Relaxed point defects in SrGe2P2 (P42mc)

Each is one defect in a periodic cell, named by the atoms that it adds and removes. Nearby atoms may have rearranged, and its site needn't be the most stable one. Unless it was free, the lattice is the bulk crystal's, which may come from another functional.

One interstitial P atom (Ge24P25Sr12, charge +1), relaxed in r2SCAN+rVV10:
61
Lattice="-7.5031 7.5031 0 -7.5031 0 -8.2751 -7.5031 -7.5031 8.2751" pbc="T T T"
Sr -7.586 0.03 -8.205
P -9.304 -1.758 -6.119
P -13.186 5.822 -6.126
P -9.428 1.653 -5.997
Ge -12.575 3.753 -5.256
Ge -10.077 3.713 -5.106
Sr -14.921 -0.019 -4.166
Sr -7.519 -0.082 -4.1
Sr -11.223 -0.048 -3.888
Sr -11.201 7.296 -3.818
Ge -16.169 3.728 -3.175
Ge -13.725 3.734 -3.141
Ge -8.732 3.708 -3.104
P -16.78 -1.804 -2.097
P -13.202 -1.75 -2.081
P -16.567 1.721 -2.09
P -5.809 1.744 -2.078
P -9.165 -1.841 -2.006
P -5.748 -1.844 -1.954
P -13.244 1.788 -1.991
P -9.173 1.771 -1.948
P -9.189 5.653 -1.938
P -13.271 -5.587 -1.779
Ge -11.216 -2.534 -1.154
Ge -3.795 2.378 -1.213
Ge -18.562 2.451 -1.223
Ge -11.222 2.436 -1.107
Ge -11.225 4.966 -1.083
Sr -14.897 -0.135 0.013
Sr -7.489 -0.048 0.029
P -13.555 -4.356 0.059
Sr -7.435 -3.812 0.21
Sr -16.323 -3.734 0.209
Sr -7.539 3.738 0.239
Ge -11.225 -1.299 0.936
Ge -18.597 1.188 0.866
Ge -18.747 -1.284 0.97
Ge -3.742 -1.303 0.992
Ge -11.233 1.194 0.968
Ge -3.783 1.201 0.958
P -13.151 -5.655 1.806
P -9.271 -1.779 2.095
P -16.745 1.66 2.116
P -9.297 1.681 2.124
P -5.722 1.746 2.081
P -5.663 -1.785 2.163
P -13.102 -1.701 2.212
P -13.136 1.657 2.208
P -16.904 -1.726 2.313
Ge -9.922 -3.806 2.973
Ge -12.467 -3.737 3.027
Ge -9.933 3.706 3.036
Ge -4.969 -3.811 3.063
Sr -11.128 -0.098 4.232
Sr -14.968 -0.048 4.154
Ge -13.769 -3.787 5.08
Ge -8.715 -3.78 5.068
Ge -6.242 -3.708 5.135
P -9.247 -5.769 6.157
P -13.348 -1.838 6.288
Ge -11.314 -2.488 7.082

One interstitial P atom (Ge24P25Sr12, charge +3), loosely relaxed in r2SCAN+rVV10:
61
Lattice="-7.5031 7.5031 0 -7.5031 0 -8.2751 -7.5031 -7.5031 8.2751" pbc="T T T"
P -9.332 -1.722 -6.103
P -9.371 1.703 -6.111
P -13.194 5.866 -6.129
Ge -12.548 3.79 -5.276
Ge -10.026 3.757 -5.244
Sr -14.969 0.016 -4.156
Sr -7.542 0.006 -4.103
Sr -11.241 0.059 -3.932
Sr -11.206 7.322 -3.838
Ge -16.168 3.752 -3.183
Ge -13.714 3.759 -3.158
Ge -8.793 3.751 -3.155
P -16.76 -1.79 -2.077
P -9.13 -1.802 -2.008
P -5.773 -1.806 -1.972
P -16.633 1.795 -2.032
P -13.266 1.799 -2.013
P -9.208 1.805 -1.991
P -5.789 1.781 -2.044
P -9.223 5.675 -1.953
P -13.28 -5.7 -1.913
P -13.289 -1.846 -1.915
Ge -11.174 -2.486 -1.277
Ge -18.679 2.482 -1.259
Ge -3.771 2.447 -1.165
Ge -11.247 2.46 -1.126
Ge -11.258 5.004 -1.084
Sr -14.984 0.024 0.006
Sr -7.462 0.01 0.039
Sr -0.056 -0.016 0.03
Sr -15.753 -3.76 0.092
Sr -7.415 -3.741 0.197
Sr -7.59 3.75 0.279
P -12.845 -3.724 0.642
Ge -11.199 -1.209 0.864
Ge -18.705 1.215 0.859
Ge -3.781 1.224 0.944
Ge -18.77 -1.259 0.953
Ge -3.768 -1.277 1.007
Ge -11.255 1.272 0.98
P -13.138 -5.493 1.991
P -13.137 -1.975 2.004
P -9.321 -1.69 2.1
P -16.821 1.692 2.083
P -9.309 1.717 2.135
P -5.702 1.766 2.105
P -5.687 -1.765 2.196
P -16.845 -1.699 2.175
P -13.168 1.652 2.21
Ge -9.809 -3.75 2.955
Ge -9.961 3.742 3.046
Ge -4.999 -3.794 3.098
Ge -12.278 -3.739 3.347
Sr -15.046 0.003 4.173
Sr -11.151 0.099 4.372
Ge -8.697 -3.749 5.073
Ge -6.253 -3.776 5.176
Ge -13.842 -3.74 5.223
P -9.262 -5.718 6.17
P -13.291 -1.761 6.25
Ge -11.271 -2.473 7.112

One interstitial P atom (Ge24P25Sr12, charge -1), loosely relaxed in r2SCAN+rVV10:
61
Lattice="-7.5031 7.5031 0 -7.5031 0 -8.2751 -7.5031 -7.5031 8.2751" pbc="T T T"
P -13.351 5.896 -6.261
P -9.347 -1.716 -6.133
P -9.454 1.763 -6.102
Ge -12.835 3.773 -5.469
Ge -10.409 3.746 -5.324
Sr -7.504 0.306 -4.201
Sr -11.248 -0.06 -3.879
Sr -3.767 -0.021 -3.889
Ge -9.243 3.694 -3.218
Ge -16.253 3.752 -3.196
Ge -13.799 3.757 -3.245
P -5.801 -1.82 -2.064
P -13.3 1.813 -2.081
P -16.738 -1.844 -2.02
P -9.214 -1.815 -2.036
P -16.72 1.807 -2.045
P -9.339 1.786 -1.958
P -5.724 1.781 -1.958
P -9.301 5.634 -1.979
P -13.282 -5.716 -1.894
P -13.278 -1.831 -1.921
Ge -11.222 -5.033 -1.105
Ge -11.213 -2.487 -1.104
Ge -3.708 2.428 -1.064
Ge -11.329 5.005 -1.075
Ge -11.342 2.443 -1.05
Sr -14.986 -0.005 -0.033
Sr -7.496 -0.017 -0.044
Sr -0.098 0.014 -0.016
Sr -7.433 -3.768 0.113
Sr -7.593 3.734 0.054
Sr -14.915 -3.747 0.543
Ge -11.146 -1.259 0.977
Ge -3.805 -1.279 1.005
Ge -18.819 -1.213 0.965
Ge -18.629 1.234 0.963
Ge -11.296 1.211 1.018
Ge -3.842 1.192 0.99
P -9.121 -1.701 2.009
P -16.608 1.633 2.02
P -5.864 1.657 2.017
P -9.334 1.728 2.104
P -12.978 -5.743 2.215
P -16.972 -1.781 2.198
P -12.99 -1.794 2.225
P -5.711 -1.786 2.189
P -13.207 1.661 2.223
Ge -9.625 -3.784 2.886
Ge -12.056 -3.77 3.029
Ge -9.988 3.747 3.005
Ge -5.023 -3.804 3.091
P -15.013 -4.088 3.645
Sr -15.018 -0.322 4.096
Sr -7.528 -0.016 4.121
Sr -11.288 0.006 4.424
Ge -13.307 -3.799 5.09
Ge -8.674 -3.777 5.116
Ge -6.232 -3.786 5.208
P -9.246 -5.736 6.189
P -13.256 -1.841 6.291
Ge -11.23 -2.503 7.208

One interstitial P atom (Ge24P25Sr12, charge +2, atomic moments summing to 0.5 μB), loosely relaxed in r2SCAN+rVV10:
61
Lattice="-7.5031 7.5031 0 -7.5031 0 -8.2751 -7.5031 -7.5031 8.2751" pbc="T T T"
Sr -7.539 0.001 -8.246
P -9.323 -1.721 -6.116
P -9.376 1.699 -6.1
P -13.183 5.858 -6.136
Ge -12.546 3.786 -5.272
Ge -10.025 3.754 -5.229
Sr -14.949 0.018 -4.15
Sr -7.525 -0.001 -4.108
Sr -11.247 0.016 -3.915
Sr -11.213 7.334 -3.852
Ge -8.78 3.748 -3.153
Ge -16.18 3.757 -3.185
Ge -13.723 3.762 -3.161
P -16.773 -1.784 -2.101
P -13.276 -1.805 -1.96
P -9.145 -1.795 -2.026
P -5.766 -1.806 -1.976
P -16.648 1.801 -2.036
P -13.265 1.812 -2.006
P -9.21 1.807 -1.991
P -5.807 1.782 -2.022
P -9.219 5.676 -1.961
P -13.273 -5.712 -1.94
Ge -11.191 -5.008 -1.212
Ge -11.187 -2.481 -1.224
Ge -3.779 2.447 -1.173
Ge -11.245 2.465 -1.119
Ge -11.252 5.002 -1.087
Sr -14.976 0.009 -0.006
Sr -7.473 0.004 0.029
Sr -15.87 -3.753 0.075
Sr -7.425 -3.75 0.182
Sr -7.575 3.755 0.262
P -13.039 -3.75 0.689
Ge -18.756 -1.245 0.95
Ge -11.177 -1.232 0.883
Ge -18.673 1.232 0.88
Ge -3.78 1.226 0.944
Ge -3.761 -1.273 0.994
Ge -11.244 1.247 0.973
P -13.11 -5.551 2.039
P -13.114 -1.95 2.037
P -9.287 -1.69 2.11
P -16.772 1.697 2.084
P -9.304 1.722 2.128
P -5.702 1.765 2.101
P -5.682 -1.761 2.177
P -16.847 -1.7 2.191
P -13.154 1.653 2.199
Ge -9.799 -3.751 2.956
Ge -9.961 3.746 3.035
Ge -5 -3.789 3.085
Ge -12.277 -3.749 3.345
Sr -14.999 -0.003 4.162
Sr -11.151 0.126 4.374
Ge -8.681 -3.75 5.067
Ge -6.233 -3.765 5.182
Ge -13.827 -3.742 5.207
P -9.273 -5.726 6.149
P -13.311 -1.765 6.268
Ge -11.281 -2.463 7.104

Sr in place of one Ge atom (Ge23P24Sr13, charge +2), loosely relaxed in r2SCAN+rVV10:
60
Lattice="-7.5031 7.5031 0 -7.5031 0 -8.2751 -7.5031 -7.5031 8.2751" pbc="T T T"
P -13.227 5.775 -6.26
P -9.375 1.712 -6.213
P -9.375 -1.702 -6.131
Ge -12.579 3.743 -5.405
Ge -10.058 3.732 -5.378
Sr -7.512 -0.002 -4.246
Sr -15.007 0.053 -4.157
Sr -11.266 7.206 -4.024
Sr -11.243 -0.05 -3.909
Ge -13.762 3.75 -3.283
Ge -9.005 3.75 -3.191
Ge -16.246 3.769 -3.18
Ge -6.642 3.733 -2.794
P -5.681 1.794 -2.24
P -5.788 -1.802 -2.095
P -13.275 1.801 -2.112
P -9.187 -1.807 -1.972
P -16.679 1.842 -1.966
P -9.272 1.805 -1.993
P -9.301 5.693 -1.985
P -13.257 -1.778 -1.945
Ge -3.702 2.461 -1.191
Ge -11.217 -5 -1.123
Ge -11.216 -2.471 -1.108
Ge -11.304 2.451 -1.119
Ge -11.314 5.005 -1.116
Sr -14.697 3.763 -0.066
Sr -15.048 -7.427 -0.011
Sr -15.019 -0.004 0.021
Sr -7.517 0.026 -0.043
Sr -14.762 -3.72 0.374
Sr -7.718 3.796 0.363
Ge -18.77 -1.231 0.896
Ge -3.795 1.216 0.889
Ge -18.928 1.275 0.924
Ge -11.408 -1.285 0.973
Ge -3.803 -1.259 0.959
Ge -11.312 1.235 0.968
P -5.756 1.73 1.984
P -13.317 -5.848 2.103
P -16.847 -1.743 2.078
P -9.388 -1.677 2.136
P -16.951 1.65 2.148
P -9.383 1.727 2.143
P -13.242 1.766 2.132
P -13.273 -1.66 2.197
P -5.725 -1.676 2.151
Ge -8.877 -3.771 2.684
Ge -5.051 -3.718 3.004
Ge -10.03 3.774 3.035
Sr -11.77 -3.798 3.535
Sr -15.012 -0.026 4.076
Sr -11.268 0.265 4.322
Ge -8.535 -3.745 5.104
Ge -6.128 -3.728 5.188
P -9.269 -5.709 6.045
P -9.325 -1.793 6.037
P -5.74 -5.707 6.284
P -13.276 -1.858 6.251
Ge -11.21 -2.529 7.125

Sr in place of one Ge atom (Ge23P24Sr13, charge +4), loosely relaxed in r2SCAN+rVV10:
60
Lattice="-7.5031 7.5031 0 -7.5031 0 -8.2751 -7.5031 -7.5031 8.2751" pbc="T T T"
P -13.173 5.72 -6.688
P -9.432 1.797 -6.279
P -9.336 -1.639 -6.066
Ge -10.078 3.749 -5.275
Ge -12.59 3.858 -5.293
Sr -14.996 0.135 -4.103
Sr -7.645 0.034 -3.974
Sr -11.279 -0.01 -3.864
Sr -11.118 7.253 -3.783
Ge -8.855 3.801 -3.189
Ge -13.805 3.889 -3.196
Ge -16.299 3.836 -3.087
P -5.625 2.136 -2.839
P -13.246 1.898 -2.112
P -5.755 -1.701 -1.967
P -9.169 1.855 -1.973
P -13.259 -1.701 -1.873
P -9.269 5.664 -1.916
P -13.269 -5.604 -1.834
P -9.264 -1.76 -1.836
P -16.701 1.918 -1.843
Ge -11.248 2.421 -1.073
Ge -11.25 -4.928 -0.979
Ge -11.285 5 -1.002
Ge -11.282 -2.397 -0.928
Sr -0.2 0.069 -0.041
Sr -14.664 3.824 -0.002
Sr -15.295 -3.637 0.059
Sr -7.605 0.019 0.141
Sr -14.96 0.073 0.076
Sr -7.767 3.81 0.186
Ge -18.545 -1.566 0.664
Ge -18.649 0.876 0.752
Ge -3.858 1.338 0.775
Ge -3.786 -1.166 1.018
Ge -11.353 1.207 1.08
Ge -11.509 -1.345 1.234
P -5.782 1.926 1.931
P -13.072 -7.148 2.132
P -16.844 -1.753 2.144
P -5.712 -1.616 2.222
P -16.929 1.482 2.246
P -9.403 1.727 2.209
P -13.265 1.83 2.203
P -13.554 -1.992 2.31
P -9.467 -1.728 2.283
Sr -11.997 -4.417 2.669
Ge -8.96 -3.863 2.706
Ge -5.011 -3.658 3.079
Ge -10 3.814 3.061
Sr -14.94 0.078 4.199
Sr -11.233 0.27 4.561
Ge -13.938 -3.266 4.832
Ge -8.465 -3.749 5.045
Ge -6.067 -3.667 5.259
P -9.174 -1.792 6.043
P -9.171 -5.657 6.124
P -13.265 -1.671 6.304
Ge -11.281 -5.028 6.822
Ge -11.196 -2.572 6.792

Sr in place of one Ge atom (Ge23P24Sr13, charge -2), loosely relaxed in r2SCAN+rVV10:
60
Lattice="-7.5031 7.5031 0 -7.5031 0 -8.2751 -7.5031 -7.5031 8.2751" pbc="T T T"
Sr -7.491 0.026 -8.177
P -9.305 -1.709 -6.089
P -9.326 1.725 -6.072
P -13.18 5.778 -6.054
Ge -12.551 3.712 -5.207
Ge -10.023 3.71 -5.08
Sr -14.997 0.015 -4.084
Sr -7.483 0.058 -4.037
Sr -11.206 0.039 -3.881
Sr -11.24 7.34 -3.773
Ge -8.524 3.744 -3.174
Ge -13.762 3.694 -3.102
Ge -16.229 3.765 -3.108
P -16.764 -1.817 -1.995
P -9.205 -1.753 -2.002
P -9.194 5.65 -1.952
P -13.319 -5.619 -1.937
P -5.812 -1.876 -1.937
P -13.321 -1.777 -1.915
P -5.754 1.544 -1.868
P -16.716 1.826 -1.945
P -13.256 1.759 -1.936
P -9.174 1.845 -1.934
Ge -11.264 -4.987 -1.056
Ge -11.239 -2.434 -1.106
Ge -3.792 2.423 -1.106
Ge -11.216 2.49 -1.097
Ge -11.237 5.012 -1.094
Sr -15.001 -0.011 0.081
Sr -7.508 -0.013 0.068
Sr -7.373 3.755 0.056
Sr -15.279 -3.771 0.159
Sr -7.465 -3.75 0.264
Ge -3.732 -1.248 0.99
Ge -11.217 -1.12 0.988
Ge -18.759 1.096 0.98
Ge -3.732 1.242 1.006
Ge -11.237 1.339 1.032
Ge -18.727 -1.359 1.053
Ge -12.295 -3.74 1.512
P -9.254 -1.693 2.116
P -16.8 1.639 2.127
P -5.695 1.695 2.145
P -13.207 -5.826 2.178
P -16.793 -1.811 2.212
P -5.656 -1.691 2.197
P -13.167 -1.632 2.205
P -13.177 1.76 2.212
P -9.31 1.754 2.211
Ge -10.013 -3.768 2.854
Ge -5.001 -3.711 3.103
Ge -9.957 3.786 3.08
Sr -15.017 -0.06 4.234
Sr -12.932 -3.755 4.549
Sr -11.268 0.1 4.505
Ge -8.793 -3.741 5.044
Ge -6.291 -3.698 5.163
P -9.234 -5.683 6.258
P -13.294 -1.6 6.464
Ge -11.309 -2.47 7.185

Sr in place of one Ge atom (Ge23P24Sr13, charge -4), loosely relaxed in r2SCAN+rVV10:
60
Lattice="-7.5031 7.5031 0 -7.5031 0 -8.2751 -7.5031 -7.5031 8.2751" pbc="T T T"
Sr -7.449 0.041 -8.17
P -9.313 -1.661 -6.054
P -9.319 1.748 -6.092
P -13.193 5.742 -6.094
Ge -12.548 3.706 -5.193
Ge -10.025 3.721 -5.077
Sr -14.997 -0.028 -4.072
Sr -7.459 0.058 -4.053
Sr -11.206 0.035 -3.872
Sr -3.707 -0.064 -3.805
Ge -8.521 3.717 -3.173
Ge -13.764 3.719 -3.088
Ge -16.231 3.761 -3.095
P -16.705 -1.839 -1.985
P -5.767 -1.836 -1.958
P -13.233 -1.707 -1.991
P -16.708 1.795 -1.97
P -9.203 1.813 -1.96
P -9.192 -1.787 -1.935
P -13.293 1.793 -1.896
P -9.161 5.62 -1.932
P -5.792 1.601 -1.828
Ge -11.266 -5.02 -1.084
Ge -11.252 -2.463 -1.051
Ge -3.78 2.432 -1.128
Ge -11.231 2.475 -1.076
Ge -11.214 5.009 -1.087
Sr -7.335 3.753 0.037
Sr -15.354 -3.772 0.088
Sr -14.994 -0.018 0.12
Sr -7.519 -0.037 0.077
Sr -7.56 -3.759 0.346
Ge -18.732 -1.322 1.028
Ge -3.733 -1.242 0.995
Ge -18.738 1.167 1.021
Ge -11.222 1.301 1.043
Ge -3.736 1.254 1
Ge -11.212 -1.171 1.076
Ge -12.535 -3.748 1.283
P -16.774 1.725 2.139
P -13.21 -5.891 2.219
P -16.82 -1.784 2.238
P -9.28 -1.74 2.232
P -5.668 -1.722 2.164
P -13.199 -1.603 2.235
P -5.675 1.667 2.196
P -13.145 1.754 2.24
P -9.265 1.787 2.162
Ge -10.267 -3.775 2.94
Ge -4.977 -3.718 3.12
Ge -9.941 3.801 3.069
Sr -14.989 -0.015 4.244
Sr -12.96 -3.759 4.471
Sr -11.224 -0.001 4.473
Ge -8.709 -3.739 4.941
Ge -6.223 -3.676 5.2
P -9.219 -5.681 6.235
P -5.78 -5.655 6.281
P -13.27 -1.601 6.438
Ge -11.272 -2.465 7.158

Sr in place of one Ge atom (Ge23P24Sr13, charge +3, atomic moments summing to 0.5 μB), loosely relaxed in r2SCAN+rVV10:
60
Lattice="-7.5031 7.5031 0 -7.5031 0 -8.2751 -7.5031 -7.5031 8.2751" pbc="T T T"
P -13.199 5.857 -6.63
P -9.453 1.779 -6.288
P -9.337 -1.655 -6.104
Ge -10.1 3.765 -5.348
Ge -12.613 3.893 -5.349
Sr -15.032 0.118 -4.123
Sr -7.674 0.034 -3.968
Sr -11.295 -0.048 -3.87
Sr -11.165 7.206 -3.847
Ge -8.902 3.792 -3.239
Ge -13.813 3.876 -3.239
Ge -16.324 3.821 -3.106
P -5.728 2.123 -2.677
P -13.259 1.871 -2.165
P -5.765 -1.712 -2
P -9.212 1.853 -1.995
P -9.294 -1.771 -1.858
P -16.738 1.9 -1.87
P -9.298 5.648 -1.949
P -13.286 -5.631 -1.84
P -13.258 -1.709 -1.843
Ge -3.828 2.504 -1.394
Ge -11.282 2.388 -1.08
Ge -11.275 -4.941 -0.966
Ge -11.305 4.986 -1.017
Ge -11.288 -2.442 -0.902
Sr -0.216 0.051 -0.074
Sr -14.644 3.792 -0.116
Sr -15.226 -3.688 0.059
Sr -7.661 -0.009 0.15
Sr -14.997 0.053 0.064
Sr -7.673 3.813 0.087
Ge -18.599 -1.361 0.679
Ge -3.881 1.32 0.789
Ge -18.724 1.079 0.929
Ge -3.799 -1.18 1.006
Ge -11.365 1.14 1.072
Ge -11.479 -1.445 1.308
P -5.809 1.929 1.923
P -16.842 -1.751 2.075
P -13.172 -6.956 2.188
P -5.721 -1.642 2.206
P -16.831 1.509 2.19
P -9.407 1.734 2.166
P -13.26 1.808 2.203
P -9.417 -1.706 2.293
P -13.502 -2.269 2.372
Ge -8.511 -3.826 2.559
Ge -10.009 3.804 3.028
Ge -5.019 -3.674 3.087
Sr -11.367 -4.168 3.407
Sr -14.975 0.011 4.135
Sr -11.251 0.289 4.55
Ge -13.983 -3.308 4.733
Ge -8.481 -3.736 5.006
Ge -6.08 -3.673 5.284
P -9.268 -5.653 6.04
P -9.205 -1.81 6.051
P -13.303 -1.689 6.226
Ge -11.238 -2.513 6.867

Sr in place of one Ge atom (Ge23P24Sr13, charge +1, atomic moments summing to 0.5 μB), loosely relaxed in r2SCAN+rVV10:
60
Lattice="-7.5031 7.5031 0 -7.5031 0 -8.2751 -7.5031 -7.5031 8.2751" pbc="T T T"
P -9.434 1.695 -6.227
P -13.246 5.781 -6.23
P -9.375 -1.712 -6.132
Ge -12.605 3.737 -5.405
Ge -10.088 3.722 -5.376
Sr -7.5 0.022 -4.245
Sr -11.271 7.241 -4.011
Sr -11.255 -0.064 -3.901
Ge -13.764 3.76 -3.27
Ge -16.256 3.77 -3.175
Ge -8.971 3.76 -3.211
P -5.614 1.912 -2.46
P -5.791 -1.795 -2.067
P -13.261 1.799 -2.116
P -9.22 -1.799 -1.977
P -16.678 1.838 -1.972
P -9.212 1.821 -1.988
P -9.302 5.691 -1.997
P -13.245 -1.764 -1.92
Ge -3.74 2.497 -1.22
Ge -11.21 -5.016 -1.104
Ge -11.225 -2.484 -1.056
Ge -11.275 2.426 -1.121
Ge -11.31 4.991 -1.108
Sr -14.718 3.738 -0.07
Sr -15.045 -7.428 0
Sr -15.045 -0.017 0.049
Sr -7.598 -0.033 0.027
Sr -14.815 -3.72 0.348
Sr -7.707 3.804 0.293
Ge -18.794 -1.222 0.918
Ge -3.847 1.213 0.853
Ge -3.804 -1.259 0.959
Ge -11.311 1.198 0.983
Ge -18.914 1.273 0.963
Ge -11.398 -1.34 1.07
P -13.363 -5.83 2.039
P -5.796 1.731 1.969
P -16.868 -1.753 2.092
P -5.735 -1.69 2.132
P -16.906 1.616 2.133
P -13.24 1.769 2.12
P -9.358 -1.669 2.168
P -9.387 1.73 2.151
P -13.314 -1.722 2.275
Ge -8.602 -3.789 2.663
Ge -5.082 -3.719 3.025
Ge -10.051 3.768 3.042
Sr -11.556 -3.886 3.394
Sr -15.026 0.025 4.092
Sr -7.52 0.022 4.125
Sr -11.29 0.19 4.337
Ge -8.571 -3.732 5.118
Ge -6.154 -3.714 5.221
Ge -14.064 -3.624 5.238
P -9.25 -5.684 6.13
P -9.332 -1.783 6.09
P -5.73 -5.704 6.281
P -13.345 -1.821 6.353
Ge -11.256 -2.496 7.134

Sr in place of one Ge atom (Ge23P24Sr13, charge -1, atomic moments summing to 0.5 μB), loosely relaxed in r2SCAN+rVV10:
60
Lattice="-7.5031 7.5031 0 -7.5031 0 -8.2751 -7.5031 -7.5031 8.2751" pbc="T T T"
Sr -7.519 0.011 -8.187
P -9.316 -1.701 -6.071
P -9.325 1.733 -6.077
P -13.188 5.785 -6.07
Ge -12.546 3.731 -5.189
Ge -10.01 3.715 -5.071
Sr -14.99 0.031 -4.093
Sr -7.494 0.065 -4.039
Sr -11.219 0.043 -3.884
Sr -11.233 7.319 -3.766
Ge -8.51 3.741 -3.166
Ge -13.775 3.699 -3.099
Ge -16.241 3.766 -3.108
P -16.773 -1.808 -2.02
P -9.214 -1.779 -1.969
P -13.344 -5.623 -1.926
P -5.819 -1.865 -1.939
P -13.344 -1.775 -1.919
P -5.741 1.514 -1.88
P -13.269 1.76 -1.938
P -9.181 1.84 -1.939
P -16.733 1.856 -1.907
P -9.19 5.643 -1.939
Ge -11.267 -2.405 -1.1
Ge -3.795 2.405 -1.11
Ge -11.225 2.488 -1.109
Ge -11.242 5.017 -1.088
Ge -11.295 -4.997 -1.041
Sr -15.306 -3.766 0.149
Sr -15.006 -0.005 0.068
Sr -7.505 -0.003 0.07
Sr -7.392 3.757 0.08
Sr -7.428 -3.752 0.25
Ge -18.731 -1.38 1.045
Ge -3.74 -1.248 1.001
Ge -11.195 -1.104 0.979
Ge -18.727 1.076 0.975
Ge -3.735 1.243 1.012
Ge -11.239 1.351 1.029
Ge -12.226 -3.767 1.594
P -13.191 -5.804 2.141
P -13.163 -1.697 2.137
P -9.244 -1.677 2.111
P -16.774 1.625 2.12
P -5.691 1.722 2.145
P -16.798 -1.802 2.216
P -5.665 -1.705 2.199
P -13.177 1.734 2.225
P -9.307 1.764 2.204
Ge -9.935 -3.769 2.822
Ge -5.007 -3.724 3.109
Ge -9.967 3.787 3.083
Sr -15.02 -0.075 4.237
Sr -11.255 0.141 4.523
Sr -12.916 -3.764 4.582
Ge -8.801 -3.742 5.05
Ge -6.3 -3.701 5.161
P -9.247 -5.692 6.234
P -13.277 -1.569 6.441
Ge -11.309 -2.468 7.165

Sr in place of one Ge atom (Ge23P24Sr13, charge -3, atomic moments summing to 0.5 μB), loosely relaxed in r2SCAN+rVV10:
60
Lattice="-7.5031 7.5031 0 -7.5031 0 -8.2751 -7.5031 -7.5031 8.2751" pbc="T T T"
Sr -7.462 0.031 -8.17
P -9.316 -1.672 -6.053
P -9.312 1.741 -6.087
P -13.195 5.747 -6.084
Ge -12.547 3.706 -5.197
Ge -10.021 3.717 -5.076
Sr -14.988 -0.009 -4.08
Sr -7.458 0.058 -4.041
Sr -11.211 0.037 -3.868
Sr -3.729 -0.11 -3.789
Ge -8.513 3.725 -3.175
Ge -13.762 3.709 -3.094
Ge -16.23 3.758 -3.097
P -13.31 -5.634 -1.958
P -5.78 -1.851 -1.953
P -16.734 -1.834 -1.993
P -9.193 -1.783 -1.951
P -13.259 -1.729 -1.956
P -16.72 1.798 -1.968
P -9.194 1.819 -1.959
P -13.281 1.786 -1.904
P -9.165 5.629 -1.937
P -5.785 1.594 -1.838
Ge -11.269 -5.013 -1.069
Ge -11.241 -2.458 -1.068
Ge -3.788 2.428 -1.114
Ge -11.223 2.483 -1.09
Ge -11.217 5.012 -1.091
Sr -7.345 3.749 0.041
Sr -15.369 -3.772 0.1
Sr -14.994 -0.015 0.104
Sr -7.509 -0.022 0.078
Sr -7.519 -3.755 0.309
Ge -18.734 -1.336 1.043
Ge -3.731 -1.244 0.995
Ge -11.218 -1.149 1.039
Ge -18.732 1.137 1.014
Ge -3.727 1.248 1.005
Ge -11.225 1.32 1.033
Ge -12.51 -3.745 1.334
P -16.766 1.707 2.124
P -13.192 -5.876 2.216
P -16.815 -1.788 2.235
P -9.272 -1.712 2.18
P -5.664 -1.717 2.173
P -13.19 -1.613 2.224
P -5.674 1.673 2.18
P -13.149 1.752 2.231
P -9.277 1.784 2.173
Ge -10.16 -3.762 2.91
Ge -4.984 -3.719 3.117
Ge -9.947 3.797 3.078
Sr -14.992 -0.036 4.238
Sr -12.927 -3.757 4.494
Sr -11.252 0.045 4.483
Ge -8.745 -3.747 4.987
Ge -6.249 -3.682 5.189
P -9.237 -5.694 6.235
P -13.272 -1.597 6.441
Ge -11.289 -2.464 7.174

Sr in place of one P atom (Ge24P23Sr13, charge +1), loosely relaxed in r2SCAN+rVV10:
60
Lattice="-7.5031 7.5031 0 -7.5031 0 -8.2751 -7.5031 -7.5031 8.2751" pbc="T T T"
P -13.176 5.789 -6.253
P -9.435 -1.682 -6.194
P -9.392 1.689 -6.185
Ge -12.596 3.722 -5.445
Ge -10.039 3.709 -5.262
Sr -7.613 -0.21 -4.373
Sr -11.108 7.259 -4.168
Sr -15.001 0.032 -4.053
Sr -11.253 0.002 -3.965
Ge -13.764 3.747 -3.301
Ge -16.251 3.796 -3.162
Ge -8.665 3.807 -3.227
P -5.745 -1.795 -2.143
P -13.225 1.846 -2.083
P -16.644 -1.741 -2.008
P -13.212 -1.739 -1.969
P -9.204 -1.749 -2.004
P -9.067 1.84 -2.007
P -9.217 5.719 -2.012
P -16.648 1.891 -1.934
Sr -5.979 1.024 -1.302
Ge -11.235 5.009 -1.173
Ge -11.187 -4.967 -1.065
Ge -11.207 -2.428 -1.065
Ge -11.18 2.435 -1.147
Sr -14.981 -0.006 0.044
Sr -22.34 0.06 -0.044
Sr -7.51 -3.783 0.228
Sr -14.96 -3.732 0.295
Sr -7.749 3.958 0.271
Sr -8.222 -0.176 0.441
Ge -3.694 1.339 0.728
Ge -18.711 -1.303 0.848
Ge -3.839 -1.187 0.864
Ge -18.752 1.227 0.989
Ge -11.301 1.245 0.994
Ge -11.283 -1.292 1.077
P -5.794 1.756 1.764
P -16.818 -1.789 2.108
P -5.763 -1.618 2.07
P -13.247 1.789 2.096
P -13.208 -1.779 2.206
P -16.83 1.68 2.194
P -13.171 -5.848 2.251
P -9.432 1.793 2.252
P -9.42 -1.836 2.358
Ge -5.081 -3.665 2.945
Ge -10.082 3.834 3.055
Ge -10.049 -3.874 3.2
Ge -12.583 -3.809 3.194
Sr -14.927 -0.024 4.175
Sr -11.215 -0.012 4.457
Ge -8.558 -3.68 5.132
Ge -6.125 -3.662 5.106
Ge -13.718 -3.863 5.349
P -5.635 -5.623 6.209
P -13.226 -1.764 6.236
P -8.776 -5.569 6.414
Ge -10.99 -5.126 6.65
Ge -11.172 -2.566 7.04
